Relaxed crystal structures

ZnBe3O4 (I-42m), relaxed in r2SCAN+rVV10:
{"group": "I-42m", "cell": {"a": 4.021, "c": 7.832}, "sites": [["Zn", "2a", 0, 0, 0], ["Be", "2b", 0, 0, 0.5], ["Be", "4d", 0, 0.5, 0.25], ["O", "8i", 0.2208, 0.2208, 0.363]]}

ZnAs2O4 (P42/mbc), relaxed in r2SCAN+rVV10:
{"group": "P4_2/mbc", "cell": {"a": 8.341, "c": 5.636}, "sites": [["Zn", "4d", 0, 0.5, 0.25], ["As", "8h", 0.1892, 0.1696, 0], ["O", "8g", 0.6852, 0.1852, 0.25], ["O", "8h", 0.1042, 0.6401, 0]]}

ZnSb2O4 (Pnma), relaxed in r2SCAN+rVV10:
{"group": "Pbnm", "cell": {"a": 9.242, "b": 7.793, "c": 5.915}, "sites": [["Zn", "4a", 0, 0, 0], ["Sb", "4c", 0.2119, 0.3162, 0.25], ["Sb", "4c", 0.6791, 0.9007, 0.25], ["O", "4c", 0.1508, 0.0622, 0.25], ["O", "4c", 0.8874, 0.884, 0.25], ["O", "8d", 0.3492, 0.2742, -0.0055]]}

ZnAs2O4 (Pnma), relaxed in r2SCAN+rVV10:
{"group": "Pbnm", "cell": {"a": 9.076, "b": 7.637, "c": 5.682}, "sites": [["Zn", "4a", 0, 0, 0], ["As", "4c", 0.178, 0.3449, 0.25], ["As", "4c", 0.712, 0.8363, 0.25], ["O", "4c", 0.1116, 0.1313, 0.25], ["O", "4c", 0.9021, 0.8503, 0.25], ["O", "8d", 0.3078, 0.3206, -0.0006]]}

ZnAs2O4 (P4/mnc), relaxed in r2SCAN+rVV10:
{"group": "P4/mnc", "cell": {"a": 8.726, "c": 5.646}, "sites": [["Zn", "4d", 0, 0.5, 0.25], ["As", "8h", 0.202, 0.1701, 0], ["O", "8g", 0.6938, 0.1938, 0.25], ["O", "8h", 0.3974, 0.1275, 0]]}

ZnGeO3 (P4/mbm), relaxed in r2SCAN+rVV10:
{"group": "P4/mbm", "cell": {"a": 10.092, "c": 2.98}, "sites": [["Zn", "4h", 0.1234, 0.6234, 0.5], ["Ge", "4g", 0.3391, 0.8391, 0], ["O", "4h", 0.2672, 0.7672, 0.5], ["O", "8i", 0.1946, 0.5075, 0]]}

ZnGeO3 (Pbam), relaxed in r2SCAN+rVV10:
{"group": "Pbam", "cell": {"a": 10.209, "b": 6.933, "c": 3.076}, "sites": [["Zn", "4h", 0.0337, 0.2168, 0.5], ["Ge", "4g", 0.2439, 0.9105, 0], ["O", "4h", 0.3365, 0.9524, 0.5], ["O", "4g", 0.1705, 0.1579, 0], ["O", "4g", 0.0866, 0.8041, 0]]}

ZnSiO3 (P4/mbm), relaxed in r2SCAN+rVV10:
{"group": "P4/mbm", "cell": {"a": 9.81, "c": 2.86}, "sites": [["Zn", "4h", 0.1243, 0.6243, 0.5], ["Si", "4g", 0.3394, 0.8394, 0], ["O", "4h", 0.2735, 0.7735, 0.5], ["O", "8i", 0.1946, 0.4992, 0]]}

Bi2ZnO4 (Pnma), relaxed in r2SCAN+rVV10:
{"group": "Pbnm", "cell": {"a": 9.471, "b": 7.238, "c": 6.402}, "sites": [["Zn", "4a", 0, 0, 0], ["Bi", "4c", 0.1825, 0.4112, 0.25], ["Bi", "4c", 0.7152, 0.8656, 0.25], ["O", "4c", 0.1187, 0.1294, 0.25], ["O", "4c", 0.928, 0.8374, 0.25], ["O", "8d", 0.3084, 0.3508, -0.0162]]}

ZnSb2O4 (Pbcm), relaxed in r2SCAN+rVV10:
{"group": "Pbcm", "cell": {"a": 12.258, "b": 11.994, "c": 5.96}, "sites": [["Zn", "4c", 0.3009, 0.25, 0], ["Zn", "4c", 0.802, 0.25, 0], ["Sb", "4d", 0.0571, 0.1713, 0.25], ["Sb", "4d", 0.5462, 0.1622, 0.25], ["Sb", "4d", 0.8288, 0.9797, 0.25], ["Sb", "4d", 0.3226, 0.9661, 0.25], ["O", "4d", 0.1813, 0.2718, 0.25], ["O", "4d", 0.4096, 0.2443, 0.25], ["O", "4d", 0.1989, 0.8676, 0.25], ["O", "4d", 0.7733, 0.1346, 0.25], ["O", "4c", 0.9788, 0.25, 0], ["O", "4c", 0.6126, 0.25, 0], ["O", "8e", 0.2682, 0.0665, 0.0041]]}
